Relaxed structures from a DFT study of these cases:
- cleavage on the (210) plane of Si (Fd-3m)
- the (210) surface of Si (Fd-3m)

They can include metastable forms, forms that only their symmetry keeps from distorting, and reference structures, such as a clean host or a free molecule. Many lattices were held, and may come from another functional. Learned potentials proposed many of the starting structures, and made any amorphous part.

A slab (30 Si atoms), relaxed in r2SCAN with the first 8 atoms held:
30
Lattice="5.44 0 0 2.72 6.0821 0 0 0 30.1" pbc="T T F"
Si 2.72 4.866 12.94
Si 4.08 3.041 13.548
Si 2.72 1.216 14.157
Si 6.8 5.474 14.765
Si 5.44 3.649 15.373
Si 1.36 1.824 15.981
Si 0 0 16.59
Si 4.08 4.257 17.198
Si 3.578 1.161 6.381
Si 5.907 5.094 7.205
Si 1.597 2.851 7.419
Si 5.375 1.245 7.993
Si 4.037 5.435 8.621
Si 2.734 3.613 9.326
Si 4.123 1.808 9.919
Si 2.709 0.002 10.472
Si 6.79 4.26 11.113
Si 5.454 2.428 11.744
Si 1.369 0.601 12.329
Si 2.71 2.44 17.809
Si 4.066 0.612 18.394
Si 5.449 4.863 19.025
Si 1.37 3.038 19.666
Si 5.396 1.233 20.219
Si 4.065 5.51 20.812
Si 2.763 3.688 21.517
Si 4.144 1.796 22.145
Si 2.483 0.189 22.719
Si 6.332 4.029 22.933
Si 5.942 1.879 23.757

A slab (60 Si atoms), relaxed in r2SCAN with the first 16 atoms held:
60
Lattice="2.72 -6.0821 0 8.16 6.0821 0 0 0 30.1" pbc="T T F"
Si 5.44 -1.216 12.94
Si 8.16 4.866 12.94
Si 1.36 -3.041 13.549
Si 4.08 3.041 13.549
Si 2.72 1.216 14.157
Si 8.16 1.216 14.157
Si 4.08 -0.608 14.765
Si 9.52 -0.608 14.765
Si 2.72 -2.433 15.373
Si 5.44 3.649 15.373
Si 4.08 -4.257 15.981
Si 6.8 1.825 15.981
Si 0 0 16.59
Si 5.44 0 16.59
Si 1.36 -1.825 17.198
Si 6.8 -1.825 17.198
Si 3.579 1.161 6.38
Si 9.019 1.161 6.38
Si 3.187 -0.987 7.205
Si 8.627 -0.987 7.205
Si 4.315 -3.229 7.418
Si 7.035 2.853 7.418
Si 2.654 -4.836 7.994
Si 5.374 1.246 7.994
Si 1.316 -0.645 8.621
Si 6.756 -0.645 8.621
Si 5.454 -2.469 9.326
Si 8.174 3.613 9.326
Si 4.122 1.808 9.92
Si 9.562 1.808 9.92
Si 2.709 0.002 10.473
Si 8.149 0.002 10.473
Si 4.07 -1.822 11.113
Si 6.79 4.26 11.113
Si 2.734 -3.653 11.744
Si 5.454 2.429 11.744
Si 1.369 0.601 12.329
Si 6.809 0.601 12.329
Si 5.431 -3.642 17.809
Si 8.151 2.44 17.809
Si 4.066 0.612 18.394
Si 9.506 0.612 18.394
Si 2.73 -1.219 19.025
Si 8.17 -1.219 19.025
Si 4.091 -3.043 19.666
Si 6.811 3.039 19.666
Si 2.678 -4.849 20.218
Si 5.398 1.233 20.218
Si 1.346 -0.572 20.812
Si 6.786 -0.572 20.812
Si 5.484 -2.396 21.517
Si 8.204 3.686 21.517
Si 4.146 1.795 22.144
Si 9.586 1.795 22.144
Si 2.485 0.188 22.72
Si 7.925 0.188 22.72
Si 3.613 -2.054 22.933
Si 6.333 4.028 22.933
Si 3.221 -4.202 23.758
Si 5.941 1.88 23.758

A slab (60 Si atoms), relaxed in r2SCAN with the first 16 atoms held:
60
Lattice="2.72 6.0821 0 -8.16 6.0821 0 0 0 30.1" pbc="T T F"
Si -2.721 4.866 12.94
Si -5.441 10.948 12.94
Si -1.361 3.041 13.548
Si -4.081 9.123 13.548
Si -5.441 7.298 14.156
Si -0.001 7.298 14.156
Si -4.081 5.474 14.764
Si 1.359 5.474 14.764
Si -0.001 3.649 15.373
Si -2.721 9.731 15.373
Si -6.801 7.907 15.981
Si -1.361 7.907 15.981
Si -0.001 0 16.589
Si -2.721 6.082 16.589
Si -1.361 4.257 17.197
Si -4.081 10.339 17.197
Si -1.743 2.141 6.166
Si -4.569 7.188 6.48
Si -0.239 3.721 7.013
Si -5.05 5.081 7.209
Si -3.791 2.981 7.416
Si -6.39 8.658 7.481
Si -2.651 7.321 7.946
Si -0.241 1.319 7.999
Si -1.281 5.362 8.581
Si -6.933 5.459 8.571
Si -5.383 9.663 9.327
Si -2.72 3.666 9.386
Si -3.957 7.87 9.887
Si -1.361 1.835 9.984
Si -5.479 6.118 10.42
Si 0.01 6.055 10.461
Si 1.369 4.231 11.107
Si -4.13 4.291 11.129
Si 0.016 2.428 11.764
Si -2.695 8.5 11.751
Si -6.787 6.686 12.321
Si -1.339 6.664 12.318
Si -2.734 2.437 17.816
Si -5.462 8.541 17.819
Si -4.106 6.706 18.386
Si 1.342 6.695 18.373
Si -5.392 4.832 19.008
Si -0.01 4.892 19.03
Si 1.349 3.068 19.676
Si -1.322 9.087 19.717
Si 0 1.206 20.152
Si -2.844 7.335 20.25
Si -6.802 5.457 20.751
Si -1.418 5.542 20.81
Si -2.589 3.664 21.566
Si -5.52 9.843 21.556
Si -1.121 1.722 22.138
Si -4.15 7.884 22.191
Si -5.73 6.142 22.721
Si -0.411 6.547 22.656
Si -4.472 4.042 22.928
Si 1.597 5.402 23.124
Si -2.232 8.017 23.657
Si 0.381 0.9 23.971
